Relaxed structures: amorphous Fe66Si19B15

A learned potential made each cell by melting and quenching, and DFT then relaxed it at 0 K.

A cell of the glass, with its volume free (B14Fe65Si19), relaxed in r2SCAN:
98
Lattice="10.1923 0 0 0 10.1923 0 0 0 10.1923" pbc="T T T"
Si 2.432 5.826 0.046
Fe 0.741 3.916 0.07
Si 7 4.989 0.094
B 9.355 5.533 0.065
Fe 9.748 7.705 0.212
Si 3.27 2.907 0.43
Fe 7.175 8.457 0.414
Fe 4.956 1.26 1.073
Si 7.413 2.021 1.332
Fe 1.056 1.816 1.418
Fe 8.887 3.842 1.351
Fe 9.142 10.156 1.398
Fe 8.199 6.479 1.503
Fe 5.319 3.646 1.586
Fe 0.586 5.905 1.578
Fe 5.516 6.268 1.557
Si 5.112 8.633 1.563
Si 1.308 8.368 1.672
Fe 3.086 9.794 1.746
Fe 3.261 7.06 1.85
Fe 3.066 4.657 2.144
B 8.176 8.495 2.176
Fe 6.768 0.047 2.439
Fe 3.107 2.15 2.642
Si 7.069 4.865 2.721
Si 0.891 3.818 2.756
Fe 9.336 1.956 2.967
Fe 9.838 7.773 3.046
B 5.007 1.471 3.14
Fe 0.895 0.045 3.231
Fe 9.22 5.208 3.412
Fe 6.615 2.694 3.515
B 4.524 3.352 3.476
B 3.185 6.243 3.641
Fe 7.053 7.229 3.56
Fe 4.707 8.038 3.741
Fe 5.05 5.447 3.777
Fe 2.22 8.222 4.04
Si 3.594 10.172 3.961
Fe 8.467 9.495 4.074
Fe 1.177 5.973 4.239
B 7.857 1.221 4.317
Si 1.61 1.986 4.407
Fe 2.819 4.12 4.553
Fe 6.009 0.198 4.688
B 8.433 2.855 4.716
Fe 4.246 1.941 5.041
Si 9.045 6.996 5.03
Fe 0.156 3.73 5.107
Fe 7.625 4.688 5.092
Si 5.48 3.882 5.341
B 5.472 6.85 5.301
Si 0.21 9.168 5.275
Fe 9.72 1.356 5.498
Fe 3.394 6.48 5.576
Fe 2.144 0.14 5.746
Fe 6.769 8.404 5.653
Fe 6.935 2.142 5.987
Fe 4.189 8.745 6.118
Fe 1.244 7.423 6.381
B 8.627 3.337 6.492
Si 1.652 5.002 6.604
Si 8.06 10.118 6.613
Fe 2.313 2.38 6.719
Fe 9.411 5.348 6.718
Si 7.314 6.432 6.662
B 3.827 0.892 6.764
Fe 4.019 4.537 6.88
B 4.941 2.44 6.979
Fe 9.123 8.002 7.167
Fe 5.748 0.422 7.339
Fe 5.221 6.626 7.389
Fe 6.679 4.273 7.487
Fe 0.351 0.424 7.579
Fe 0.265 3.191 7.676
Fe 8.218 1.825 7.927
Fe 2.91 6.713 8.064
Fe 6.705 8.51 8.107
Fe 2.812 9.846 8.066
B 4.354 8.402 8.159
B 4.807 3.489 8.35
Si 0.894 8.354 8.519
Fe 2.577 4.08 8.645
Fe 0.552 5.94 8.701
Fe 4.198 1.626 8.79
Fe 8.677 4.021 8.91
Fe 8.056 6.609 8.909
Fe 1.759 1.836 9.117
Fe 8.903 9.513 9.054
Fe 6.337 2.857 9.561
Si 5.281 7.255 9.644
Fe 6.967 0.558 9.742
Fe 4.708 4.959 9.69
Fe 4.866 9.63 9.7
Si 9.6 1.75 9.782
Fe 2.919 8.279 9.967
B 3.043 0.474 10.115
Fe 1.001 10.008 10.188

A cell of the glass, with its volume free (B16Fe67Si19), relaxed in r2SCAN:
102
Lattice="10.2948 0 0 0 10.2948 0 0 0 10.2948" pbc="T T T"
Fe 8.53 5.744 0.042
Fe 9.742 8.383 0.021
B 6.56 0.675 0.077
Fe 3.176 5.906 0.104
B 9.832 0.51 0.179
Fe 8.226 1.918 0.295
Fe 1.959 0.851 0.444
B 7.705 3.882 0.603
Fe 5.942 8.985 0.572
Fe 5.939 2.722 0.708
Si 9.799 3.901 0.831
Fe 1.874 3.548 0.984
Fe 0.802 5.896 1.105
Si 7.663 7.526 1.279
Fe 8.219 10.053 1.337
Si 3.731 2.054 1.437
Si 3.373 9.45 1.352
Fe 4.187 4.287 1.68
Fe 6.49 5.121 1.732
Si 4.905 6.977 1.755
Fe 0.673 9.704 1.814
Fe 5.47 0.555 1.935
Fe 10.023 1.727 1.932
Fe 2.572 7.215 2.138
B 1.766 1.949 2.276
B 2.376 5.085 2.275
Fe 9.181 5.882 2.546
B 0.46 7.389 2.567
Fe 8.111 3.293 2.712
Fe 9.139 8.562 2.94
Fe 0.439 3.842 3.044
Fe 6.694 9.059 3.029
Fe 3.216 0.642 3.185
B 9.532 0.247 3.337
Si 7.3 1.138 3.318
Fe 5.23 2.678 3.349
Fe 4.372 8.739 3.309
Fe 2.791 3.375 3.504
Fe 4.224 5.426 3.656
Fe 6.275 6.768 3.679
Fe 1.639 8.664 3.728
Fe 1.429 5.891 4.003
Fe 1.138 1.296 4.068
Fe 6.779 4.546 4.343
B 8.134 6.141 4.26
B 7.803 7.891 4.389
Fe 9.256 1.956 4.597
Fe 5.282 0.419 4.702
Fe 9.829 7.271 4.69
Si 3.3 7.357 4.768
Fe 9.156 4.511 5.008
Fe 7.99 9.852 4.987
Fe 0.104 9.716 5.113
Si 3.246 1.844 5.234
Si 1.136 3.504 5.316
Fe 6.973 2.298 5.452
Fe 5.973 8.4 5.577
Fe 2.785 9.84 5.564
Fe 4.72 3.624 5.683
Si 5.271 5.938 5.721
Fe 2.813 5.371 6.077
Fe 7.721 6.737 6.151
Si 0.319 5.924 6.326
Fe 1.578 7.765 6.287
Fe 1.137 1.399 6.624
B 4.597 9.62 6.608
Si 6.588 0.316 6.729
Si 8.877 2.752 6.867
Fe 6.833 4.325 6.861
Fe 4.098 7.635 6.901
Fe 9.107 0.368 6.97
B 0.95 9.586 6.977
Fe 4.471 1.311 7.231
Fe 9.556 8.181 7.207
B 7.588 8.854 7.153
Fe 2.814 3.251 7.252
Fe 0.409 4.041 7.416
B 5.162 3.248 7.728
Si 6.079 6.83 7.763
Si 8.691 5.542 7.865
Fe 2.917 9.45 8.005
Fe 4.375 5.206 8.131
Si 2.516 6.847 8.285
B 1.03 8.399 8.338
Fe 5.703 9.23 8.36
Fe 6.642 1.881 8.509
Si 2.506 1.365 8.592
B 9.12 1.483 8.767
Fe 0.477 10.284 8.826
Fe 7.901 7.613 8.915
Fe 8.764 3.595 9.009
Fe 0.303 6.439 8.969
Si 1.847 4.482 9.089
Fe 8.063 10.008 9.122
Fe 6.508 4.313 9.203
Fe 0.534 2.433 9.464
Fe 3.913 3.141 9.542
Si 4.116 8.109 9.632
Fe 4.495 0.626 9.834
Fe 5.905 6.657 10.03
B 4.96 4.857 10.279
Fe 1.876 8.27 10.253

A cell of the glass, with its volume free (B14Fe65Si19), relaxed in r2SCAN:
98
Lattice="10.1887 0 0 0 10.1887 0 0 0 10.1887" pbc="T T T"
B 5.051 0.932 0.004
Fe 3.468 2.578 0.013
Si 7.826 6.245 0.191
B 1.004 0.429 0.319
Fe 5.716 2.944 0.537
Fe 5.751 7.435 0.459
Fe 7.609 1.268 0.659
Fe 8.056 3.872 0.799
Fe 4.127 4.818 0.773
Fe 2.077 6.587 0.839
Fe 9.961 2.049 1.138
Fe 1.631 3.947 1.1
Si 9.883 7.676 1.109
B 9.913 4.208 1.457
Fe 4.349 9.301 1.479
Fe 9.582 9.896 1.503
Fe 1.891 9.032 1.578
Fe 2.086 1.427 1.777
Fe 6.237 5.448 1.804
Si 4.04 6.793 1.977
Fe 6.874 9.491 2.009
Fe 4.633 1.417 2.094
B 3.36 3.178 2.109
B 7.248 7.259 2.087
Fe 8.78 5.748 2.292
Si 6.825 2.443 2.6
Fe 0.74 6.653 2.901
B 1.529 3.063 2.965
B 0.561 4.585 3.037
B 7.427 4.419 3.137
Fe 2.735 4.965 3.066
Fe 9.153 3.24 3.206
Fe 5.626 7.826 3.2
Fe 5.061 3.92 3.324
B 5.161 9.821 3.305
Fe 8.608 8.081 3.369
Fe 8.279 0.861 3.461
Si 0.578 9.06 3.52
Fe 3.017 0.022 3.553
Fe 2.7 7.666 3.69
Fe 0.759 1.211 3.844
Fe 3.205 2.442 4.128
Fe 6.903 6.133 4.243
Fe 5.594 1.236 4.396
Si 4.5 6.157 4.437
Fe 9.259 5.398 4.633
Fe 6.892 9.363 4.739
B 9.274 2.009 4.914
Fe 0.875 3.418 4.941
Fe 7.195 3.362 4.884
Si 1.481 5.671 4.973
Fe 4.35 8.908 5.003
Fe 0.424 7.566 5.32
Fe 9.356 9.914 5.307
Fe 3.286 4.483 5.639
Si 1.967 9.214 5.587
Si 8.28 7.62 5.739
Fe 3.444 0.791 5.92
Si 4.893 2.824 5.966
Fe 7.684 1.361 6.152
Fe 3.133 6.99 6.204
Si 9.033 3.592 6.441
Fe 5.76 7.637 6.381
Fe 7.523 5.489 6.542
Fe 0.287 1.616 6.655
Si 5.624 10.139 6.671
Si 2.445 2.68 6.827
Si 5.239 5.313 6.754
Si 9.823 6.184 7.097
Fe 0.151 8.924 7.285
B 8.993 0.457 7.39
Fe 6.712 3.311 7.407
B 2.88 5.328 7.413
Fe 7.665 9.168 7.428
Fe 3.489 8.916 7.556
Fe 0.776 4.174 7.812
Si 1.881 0.377 7.875
Fe 4.358 1.361 8.148
Fe 4.152 3.803 8.179
Fe 1.648 6.817 8.178
Fe 6.839 7.018 8.373
Fe 6.839 0.996 8.604
Fe 9.02 2.36 8.59
Fe 8.515 4.728 8.614
Fe 4.291 6.505 8.56
Fe 9.162 7.585 8.94
Fe 5.343 9.226 9.027
Fe 9.443 0.146 9.304
Fe 1.31 2.213 9.252
B 7.226 3.017 9.332
Fe 6.082 4.911 9.335
Si 2.406 4.863 9.381
Fe 1.094 8.743 9.519
Si 3.363 8.111 9.842
Fe 3.064 0.212 9.914
B 10.071 3.658 9.924
Si 7.543 9.052 9.919
Fe 0.096 5.722 10.055

A cell of the glass, with its volume free (B16Fe67Si19), relaxed in r2SCAN:
102
Lattice="10.328 0 0 0 10.328 0 0 0 10.328" pbc="T T T"
Fe 2.192 2.481 0.279
Fe 3.419 5.387 0.376
Fe 5.499 6.702 0.413
Fe 0.712 7.765 0.469
Fe 7.683 5.614 0.677
Fe 1.75 0.154 1.045
Si 9.745 9.775 1.046
Si 10.234 3.173 1.059
Fe 8.576 7.752 1.068
Fe 3.217 7.975 1.133
Si 6.326 8.813 1.068
Si 4.076 10.135 1.052
B 8.272 1.094 1.34
B 5.938 2.892 1.251
Si 4.002 3.334 1.543
Fe 9.929 5.442 1.478
Fe 7.899 3.236 1.708
Fe 6.172 0.915 1.796
Fe 1.826 4.007 2.004
Fe 5.809 4.888 2.011
Si 1.768 6.293 1.951
B 1.96 1.789 2.239
Fe 10.059 1.298 2.326
Si 4.58 6.757 2.602
Si 1.451 8.801 2.572
Fe 6.821 7.325 2.82
Fe 7.871 9.635 2.807
Fe 5.124 9.303 3.037
Si 8.143 5.453 3.143
Fe 9.857 7.357 3.153
Fe 5.784 2.829 3.344
Fe 9.697 3.665 3.467
Fe 8.039 1.617 3.569
Fe 3.695 4.717 3.693
Fe 1.572 0.668 3.876
Fe 2.8 7.15 3.871
B 6.251 0.55 3.979
Si 1.791 2.979 3.982
Fe 0.977 5.372 3.981
B 7.632 3.583 4.147
Si 9.69 10.081 4.204
Fe 3.972 1.509 4.346
B 10.177 1.91 4.343
Si 3.214 9.43 4.283
Fe 6.071 5.078 4.516
B 6.576 9.024 4.451
Fe 0.957 8.53 4.828
Fe 7.872 7.462 4.905
Fe 5.065 7.552 4.857
B 4.801 3.435 5.164
Fe 6.374 2.102 5.627
Si 10.034 6.699 5.641
Fe 5.091 10.079 5.565
B 2.235 1.742 5.714
Fe 7.709 10.304 5.681
Fe 8.731 2.539 5.771
Fe 8.27 4.908 5.753
B 2.62 7.919 5.802
Fe 0.529 3.621 5.86
Fe 2.913 3.755 5.917
Fe 0.26 1.036 6.143
Si 4.116 5.77 6.107
Fe 1.834 5.972 6.192
Fe 2.363 10.04 6.352
Si 6.475 6.337 6.499
Fe 9.658 9.171 6.488
Fe 4.191 1.93 6.825
Fe 5.581 4.143 7.017
Fe 6.161 8.569 7.047
Fe 8.56 7.263 7.332
Fe 3.779 7.831 7.377
Fe 1.002 7.85 7.536
B 1.66 4.288 7.622
Fe 10.047 5.189 7.578
Si 4.162 10.115 7.745
Fe 1.936 2.132 7.823
Fe 7.548 3.037 7.813
B 7.936 9.282 7.837
Fe 8.755 0.84 7.946
Si 10.013 2.864 7.942
Fe 6.338 0.571 7.972
Si 0.789 10.252 8.119
B 5.532 2.593 8.39
Fe 7.427 5.43 8.457
Fe 2.376 6.087 8.538
Fe 5.004 6.066 8.476
Fe 3.562 3.807 8.66
Fe 9.621 8.839 9.129
Fe 7.272 7.724 9.271
Fe 2.562 9.067 9.321
Fe 5.071 8.815 9.415
B 2.029 0.838 9.466
Fe 4.155 1.371 9.534
Si 9.508 6.404 9.521
B 3.731 7.265 9.611
Fe 8.817 3.956 9.709
Fe 1.048 4.499 9.704
Fe 10.251 1.417 9.839
Fe 5.791 4.113 9.891
Fe 7.019 2.003 10.004
Fe 7.764 10.044 10.037
B 5.807 0.274 10.131
